Relaxed structures: Pbca HfO2(010) on C2/c YNbO4(010)

1 cell of HfO2(010) on 1 of YNbO4(010), with [100] along [001]; the film is strained by +4.8% and −2.9% in the plane and −0.6% along its normal. The learned potential PET-MAD placed the film on the substrate, for up to three pairs of terminations. DFT then relaxed up to 6 Å on each side of the interface, with the rest of the substrate held and the rest of the film rigid, and the same atoms of each slab alone.

The interface (16 Hf, 8 Nb, 64 O and 8 Y atoms), relaxed in r2SCAN+rVV10:
96
Lattice="5.0729 0 0 0.4014 5.2699 0 0 0 56" pbc="T T F"
O 2.792 1.097 7.434
O 5.225 4.184 7.435
Y 1.469 2.636 8.424
Nb 3.804 0.003 8.489
O 5.032 1.264 9.316
O 2.984 4.005 9.31
O 2.441 1.314 10.122
O 0.501 3.956 10.122
Nb 1.268 0.001 10.897
Y 4.007 2.635 11.146
O 5.134 0.844 12.022
O 2.877 4.426 12.02
O 2.663 1.791 12.905
O 0.275 3.479 12.905
Y 3.805 0 13.804
Nb 1.469 2.635 14.045
O 0.308 1.34 14.865
O 2.63 3.93 14.865
O 2.845 1.34 15.56
O 5.166 3.93 15.56
Nb 4.005 2.635 16.379
Y 1.268 0 16.621
O 5.2 1.791 17.519
O 2.811 3.479 17.519
O 2.61 0.844 18.369
O 5.401 4.426 18.369
Y 1.469 2.635 19.267
Nb 3.805 0 19.508
O 4.965 1.296 20.328
O 3.045 3.975 20.328
O 2.429 1.296 21.023
O 0.509 3.975 21.023
Nb 1.268 0 21.843
Y 4.005 2.635 22.084
O 0.074 0.844 22.982
O 2.864 4.426 22.982
O 2.654 1.791 23.821
O 0.276 3.478 23.832
Y 3.806 0 24.729
Nb 1.47 2.634 24.973
O 0.286 1.368 25.815
O 2.642 3.918 25.797
O 2.823 1.33 26.436
O 5.17 3.929 26.485
Nb 3.986 2.624 27.254
Y 1.274 0.008 27.565
O 2.739 3.293 28.436
O 4.985 1.668 28.497
O 0.474 4.456 29.311
O 2.534 0.358 29.438
Hf 4.371 0.781 30.326
Hf 2.136 3.92 30.4
O 0.755 2.26 31.228
O 3.297 2.416 31.255
O 3.52 4.928 31.74
O 0.957 5.023 31.764
Hf 1.962 1.213 32.63
Hf 4.669 3.426 32.645
O 3.897 1.7 33.57
O 1.456 2.997 33.59
O 1.258 0.371 34.362
O 4.106 4.331 34.388
Hf 4.466 0.807 35.314
Hf 2.173 3.838 35.315
O 3.288 2.276 36.234
O 0.746 2.41 36.219
O 0.968 4.903 36.695
O 3.497 5.027 36.68
Hf 1.919 1.229 37.599
Hf 4.614 3.471 37.601
O 5.127 1.665 38.546
O 2.681 2.973 38.524
O 2.481 0.338 39.345
O 5.327 4.3 39.324
Hf 4.413 0.836 40.27
Hf 2.121 3.865 40.27
O 0.769 2.265 41.175
O 3.297 2.395 41.19
O 3.49 4.912 41.636
O 0.946 5.043 41.65
Hf 1.973 1.202 42.556
Hf 4.669 3.444 42.556
O 3.903 1.695 43.482
O 1.453 3.013 43.511
O 1.235 0.36 44.275
O 4.079 4.348 44.315
Hf 4.458 0.764 45.236
Hf 2.158 3.882 45.237
O 0.806 2.346 46.069
O 3.358 2.334 46.069
O 0.916 4.848 46.657
O 3.467 5.088 46.707
Hf 1.92 1.413 47.508
Hf 4.544 3.328 47.463
O 2.884 2.849 48.452
O 0.339 1.921 48.554

The strained slab of Pbca HfO2(010) alone (16 Hf and 32 O atoms), relaxed in r2SCAN+rVV10:
48
Lattice="5.0729 0 0 0.4014 5.2699 0 0 0 33.6" pbc="T T F"
O 0.52 4.536 7.212
O 2.671 0.249 7.31
Hf 2.13 4.061 8.223
Hf 4.356 0.703 8.276
O 3.269 2.467 9.049
O 0.72 2.217 9.089
O 1.013 4.991 9.675
O 3.565 4.976 9.673
Hf 1.961 1.252 10.502
Hf 4.665 3.411 10.5
O 3.886 1.719 11.427
O 1.442 3.002 11.464
O 1.26 0.386 12.232
O 4.114 4.334 12.258
Hf 4.468 0.815 13.179
Hf 2.176 3.847 13.18
O 3.291 2.284 14.099
O 0.748 2.418 14.085
O 3.499 5.036 14.545
O 0.971 4.911 14.56
Hf 1.921 1.237 15.464
Hf 4.616 3.479 15.466
O 5.129 1.673 16.411
O 2.683 2.981 16.389
O 2.483 0.346 17.21
O 5.329 4.308 17.19
Hf 4.416 0.844 18.136
Hf 2.123 3.873 18.135
O 0.771 2.274 19.04
O 3.299 2.403 19.055
O 3.493 4.92 19.501
O 0.949 5.052 19.515
Hf 1.975 1.21 20.421
Hf 4.671 3.452 20.421
O 3.905 1.703 21.347
O 1.455 3.021 21.376
O 1.237 0.368 22.14
O 4.081 4.357 22.18
Hf 4.461 0.772 23.102
Hf 2.16 3.89 23.102
O 3.36 2.342 23.934
O 0.808 2.354 23.934
O 0.919 4.856 24.522
O 3.469 5.096 24.572
Hf 4.546 3.336 25.328
Hf 1.922 1.421 25.373
O 2.886 2.857 26.317
O 0.341 1.929 26.419
